Relaxed structures from a DFT study of these cases:
- the reaction Mn* + 2 Cl* → Mn vacancy + MnCl2(g) at a top Mn atom (originally bonded to 5 Cl) on MnCl2(10-14)
- the reaction Mn(acac)* + Cl* → Mn vacancy + MnCl(acac)(g) at a top Mn atom (originally bonded to 5 Cl) on MnCl2(10-14)
- the reaction Mn* + Cl* + Hacac(g) → Mn(acac)* + HCl(g) at a top Mn atom (originally bonded to 5 Cl) on MnCl2(10-14)
- a top Mn atom (originally bonded to 5 Cl) carrying 1 acac (the surface has 1 Cl fewer) on MnCl2(10-14)
- the reaction Mn* + 2 Cl* + Hacac(g) → Mn vacancy + MnCl(acac)(g) + HCl(g) at a top Mn atom (originally bonded to 5 Cl) on MnCl2(10-14)
- the etch reaction MnCl2(s) + Hacac(g) → MnCl(acac)(g) + HCl(g) of bulk MnCl2 (R-3m)

They can include metastable forms and reference structures, such as a clean host or a free molecule. Learned potentials proposed many of the starting structures, and made any amorphous part.

A slab (C5Cl47H7Mn24O2, net moment 120 μB), relaxed in r2SCAN+rVV10 with the first 18 atoms held:
85
Lattice="13.1473 0 0 5.2802 12.0403 0 0 0 27.5" pbc="T T F"
Cl 13.055 0.14 6
Cl 2.979 2.147 6
Cl 6.051 4.154 6
Cl 9.121 6.161 6
Cl 12.193 8.168 6
Cl 15.264 10.174 6
Cl 8.175 0.903 6.336
Cl 11.246 2.909 6.336
Cl 14.317 4.916 6.336
Cl 4.241 6.923 6.336
Cl 7.312 8.93 6.336
Cl 10.383 10.937 6.336
Mn 10.707 0.38 6.488
Mn 13.779 2.386 6.488
Mn 3.703 4.393 6.488
Mn 6.774 6.4 6.488
Mn 9.845 8.407 6.488
Mn 12.916 10.414 6.488
Mn 8.026 1.126 8.832
Mn 11.104 3.128 8.832
Mn 14.169 5.142 8.832
Mn 4.087 7.164 8.829
Mn 7.157 9.176 8.834
Mn 10.22 11.178 8.839
Cl 10.531 0.649 8.931
Cl 5.554 1.575 8.887
Cl 13.599 2.65 8.93
Cl 8.618 3.578 8.853
Cl 3.519 4.67 8.92
Cl 11.692 5.577 8.873
Cl 6.591 6.686 8.921
Cl 14.757 7.597 8.887
Cl 9.663 8.695 8.921
Cl 4.682 9.609 8.914
Cl 12.737 10.694 8.928
Cl 7.738 11.616 8.921
Cl 6.036 4.165 11.336
Cl 9.13 6.192 11.323
Cl 7.973 1.258 11.406
Cl 2.987 2.143 11.362
Cl 11.007 3.238 11.389
Mn 8.534 3.722 11.389
Cl 14.103 5.236 11.391
Mn 11.632 5.667 11.432
Cl 4.023 7.221 11.38
Mn 14.708 7.688 11.449
Cl 12.202 8.153 11.354
Cl 7.127 9.242 11.402
Cl 15.278 10.181 11.44
Cl 10.177 11.267 11.394
Mn 5.48 1.659 11.456
Mn 4.649 9.673 11.48
Mn 7.664 11.705 11.501
Cl 13.032 0.079 11.612
Mn 2.726 2.394 13.793
Mn 5.827 4.446 13.764
Mn 8.921 6.477 13.751
Mn 12.045 8.365 13.79
Cl 5.392 1.935 13.942
Cl 8.413 3.975 13.893
Cl 11.462 5.878 13.932
Mn 15.196 10.363 13.888
Cl 14.554 7.828 13.959
Cl 4.486 9.671 13.965
Cl 7.717 11.924 13.984
Mn 12.961 0.154 14.213
Cl 13.521 2.59 14.161
Cl 3.486 4.623 14.325
Cl 6.574 6.676 14.29
Cl 9.704 8.674 14.316
Cl 12.807 10.607 14.252
O 10.786 0.062 14.698
H 8.527 1.277 14.67
C 10.349 0.803 15.688
C 8.902 1.169 15.685
O 13.166 0.098 16.229
H 8.324 0.374 16.163
H 8.732 2.09 16.24
C 11.14 1.211 16.746
C 12.472 0.81 17.005
H 10.665 1.839 17.486
H 13.787 2.104 18.026
C 13.132 1.263 18.273
H 0.614 0.464 18.662
H 12.419 1.591 19.026

A slab (C5Cl47H7Mn24O2, net moment 120 μB), relaxed in r2SCAN+rVV10 with the first 18 atoms held:
85
Lattice="13.1473 0 0 5.2802 12.0403 0 0 0 27.5" pbc="T T F"
Cl 13.055 0.14 6
Cl 2.979 2.147 6
Cl 6.051 4.154 6
Cl 9.121 6.161 6
Cl 12.193 8.168 6
Cl 15.264 10.174 6
Cl 8.175 0.903 6.336
Cl 11.246 2.909 6.336
Cl 14.317 4.916 6.336
Cl 4.241 6.923 6.336
Cl 7.312 8.93 6.336
Cl 10.383 10.937 6.336
Mn 10.707 0.38 6.488
Mn 13.779 2.386 6.488
Mn 3.703 4.393 6.488
Mn 6.774 6.4 6.488
Mn 9.845 8.407 6.488
Mn 12.916 10.414 6.488
Mn 8.03 1.126 8.83
Mn 11.101 3.134 8.834
Mn 14.161 5.164 8.838
Mn 4.08 7.159 8.839
Mn 7.154 9.168 8.828
Mn 10.234 11.166 8.831
Cl 10.532 0.65 8.931
Cl 5.553 1.568 8.874
Cl 13.595 2.663 8.927
Cl 8.619 3.581 8.854
Cl 3.512 4.673 8.921
Cl 11.683 5.581 8.889
Cl 6.587 6.682 8.921
Cl 14.76 7.611 8.92
Cl 9.666 8.687 8.92
Cl 4.675 9.603 8.912
Cl 12.747 10.688 8.93
Cl 7.751 11.611 8.894
Cl 6.02 4.157 11.325
Cl 9.118 6.177 11.332
Cl 13.051 0.131 11.438
Cl 7.973 1.249 11.388
Mn 5.497 1.653 11.434
Cl 2.99 2.126 11.353
Cl 11.003 3.233 11.407
Mn 8.523 3.708 11.39
Cl 14.099 5.237 11.395
Cl 4.031 7.22 11.405
Cl 12.194 8.154 11.36
Cl 7.125 9.245 11.38
Cl 10.184 11.257 11.39
Mn 11.634 5.679 11.458
Mn 14.706 7.711 11.503
Mn 4.628 9.666 11.477
Mn 7.697 11.684 11.458
Cl 15.325 10.17 11.612
Mn 2.851 2.367 13.787
Mn 5.841 4.464 13.754
Mn 8.942 6.488 13.758
Mn 12.067 8.496 13.791
Mn 12.908 0.278 13.887
Cl 5.365 1.898 13.931
Cl 8.337 3.926 13.893
Cl 11.413 5.874 13.945
Cl 14.482 7.754 13.984
Cl 4.699 9.811 13.962
Cl 7.622 11.893 13.966
Cl 13.639 2.566 14.246
Mn 15.288 10.27 14.205
Cl 12.83 10.731 14.155
Cl 3.513 4.631 14.315
Cl 6.602 6.695 14.291
Cl 9.721 8.701 14.321
O 10.965 0.184 14.694
H 10.76 2.739 14.678
C 10.466 0.877 15.689
C 10.71 2.349 15.693
H 11.672 2.559 16.169
O 15.263 10.051 16.222
H 9.936 2.872 16.251
C 9.78 0.311 16.748
C 14.896 10.969 17.004
H 9.395 0.995 17.491
H 13.195 10.271 18.036
C 14.228 10.542 18.276
H 14.716 9.649 18.662
H 14.212 11.326 19.03

A slab (C5Cl47H7Mn24O2, net moment 120 μB), relaxed in r2SCAN+rVV10 with the first 18 atoms held:
85
Lattice="13.1473 0 0 5.2802 12.0403 0 0 0 27.5" pbc="T T F"
Cl 13.055 0.14 6
Cl 2.979 2.147 6
Cl 6.051 4.154 6
Cl 9.121 6.161 6
Cl 12.193 8.168 6
Cl 15.264 10.174 6
Cl 8.175 0.903 6.336
Cl 11.246 2.909 6.336
Cl 14.317 4.916 6.336
Cl 4.241 6.923 6.336
Cl 7.312 8.93 6.336
Cl 10.383 10.937 6.336
Mn 10.707 0.38 6.488
Mn 13.779 2.386 6.488
Mn 3.703 4.393 6.488
Mn 6.774 6.4 6.488
Mn 9.845 8.407 6.488
Mn 12.916 10.414 6.488
Mn 8.04 1.094 8.783
Mn 11.119 3.132 8.821
Mn 14.172 5.17 8.828
Mn 4.072 7.236 8.839
Mn 10.211 11.158 8.832
Cl 10.527 0.639 8.927
Cl 5.592 1.577 8.909
Cl 13.611 2.661 8.918
Cl 8.604 3.54 8.9
Cl 3.531 4.712 8.922
Cl 11.668 5.577 8.894
Cl 6.582 6.681 8.932
Cl 14.732 7.616 8.935
Cl 9.638 8.682 8.925
Mn 7.115 9.171 8.86
Cl 12.741 10.676 8.926
Cl 7.753 11.609 8.91
Cl 4.693 9.629 8.972
Cl 3.022 2.179 11.334
Cl 7.994 1.129 11.419
Cl 11.047 3.185 11.35
Mn 8.598 3.71 11.407
Cl 14.109 5.208 11.37
Cl 4.002 7.304 11.403
Cl 12.121 8.114 11.352
Cl 10.192 11.261 11.367
Cl 13.09 0.131 11.475
Mn 5.437 1.667 11.45
Cl 6.11 4.131 11.485
Mn 11.639 5.625 11.457
Cl 9.107 6.15 11.51
Mn 14.649 7.654 11.541
Cl 7.125 9.244 11.464
Cl 15.316 10.15 11.481
Mn 7.685 11.713 11.485
Mn 4.691 9.75 11.81
Mn 14.249 11.536 13.115
Mn 2.846 2.432 13.789
Mn 11.953 8.332 13.801
Cl 8.581 3.587 13.855
H 5.286 7.685 13.893
O 4.858 10.299 13.853
Cl 7.797 11.984 13.933
Mn 12.998 0.408 14.047
Cl 5.447 1.784 13.955
Mn 6.073 4.185 13.987
Cl 11.521 5.706 13.965
Mn 9.107 6.148 14.006
Cl 14.289 7.748 13.96
Cl 13.676 2.77 14.063
H 3.564 8.001 14.103
Cl 12.396 10.707 14.239
Cl 10.513 0.71 14.291
Cl 3.723 4.616 14.343
Cl 9.646 8.47 14.417
C 4.538 8.075 14.586
C 4.83 9.497 14.888
Cl 7.024 6.064 15.189
H 4.53 7.45 15.472
O 0.084 0.168 16.041
C 5.038 9.867 16.204
C 5.301 11.155 16.725
H 4.986 9.062 16.922
C 5.543 11.297 18.198
H 6.619 11.412 18.359
H 12.93 0.166 18.558
H 5.199 10.435 18.766

A molecule (C5ClH7MnO2, net moment 5 μB), relaxed in r2SCAN+rVV10:
16
C5ClH7MnO2
Mn -1.854 1.713 -0.831
Cl -3.384 3.13 -1.522
O -1.24 1.068 0.94
C -0.315 0.221 1.182
C -0.073 -0.072 2.632
C 0.455 -0.422 0.204
C 0.325 -0.232 -1.177
C 1.216 -0.984 -2.118
O -0.517 0.554 -1.728
H 0.181 0.858 3.144
H -0.999 -0.435 3.081
H 0.718 -0.801 2.787
H 1.208 -1.118 0.543
H 0.597 -1.573 -2.798
H 1.766 -0.27 -2.734
H 1.916 -1.637 -1.604
